Relaxed point defects in FeB (Cmcm)

Each is one defect in a periodic cell, named by the atoms that it adds and removes. Nearby atoms may have rearranged, and its site needn't be the most stable one. Unless it was free, the lattice is the bulk crystal's, which may come from another functional.

One interstitial H atom (B24Fe24H, net moment 45.1 μB), relaxed in r2SCAN with the lattice free:
49
Lattice="0 7.6062 0 -8.7192 -15.2124 0 -13.0788 -19.0155 5.8545" pbc="T T T"
B -10.169 -15.691 0.742
Fe -8.712 -14.103 0.735
B -8.718 -11.919 0.728
Fe -7.263 -10.306 0.729
B -7.262 -8.116 0.723
Fe -5.809 -6.503 0.734
B -5.809 -4.314 0.724
B -2.9 -4.313 0.728
Fe -4.355 -2.7 0.729
B -4.356 -0.51 0.723
Fe -2.906 1.109 0.735
Fe -10.169 -10.325 0.788
Fe -13.073 -20.122 2.192
B -11.625 -18.518 2.197
Fe -11.624 -16.319 2.19
B -13.072 -14.714 2.184
B -10.169 -14.705 2.201
Fe -10.169 -12.526 2.199
B -8.712 -10.911 2.197
Fe -8.714 -8.713 2.19
B -7.266 -7.108 2.184
Fe -7.264 -4.91 2.192
B -5.809 -3.296 2.181
Fe -5.809 -1.117 2.182
Fe -15.985 -25.512 3.647
Fe -14.528 -21.734 3.593
B -14.528 -19.494 3.639
Fe -13.072 -17.906 3.647
Fe -10.169 -10.306 3.647
B -15.979 -23.328 3.653
B -13.078 -15.722 3.653
Fe -11.623 -14.11 3.653
B -11.622 -11.919 3.658
B -8.716 -11.919 3.658
B -10.169 -8.117 3.658
Fe -8.715 -6.503 3.653
Fe -18.888 -27.735 5.118
B -17.439 -26.113 5.118
Fe -17.438 -23.935 5.118
B -18.888 -22.317 5.118
B -16.005 -22.341 5.118
H -14.528 -21.017 5.118
Fe -15.996 -20.107 5.118
B -14.528 -18.49 5.118
Fe -14.528 -16.323 5.118
Fe -11.618 -16.329 5.118
B -13.052 -14.735 5.118
Fe -13.061 -12.5 5.118
B -11.618 -10.901 5.118
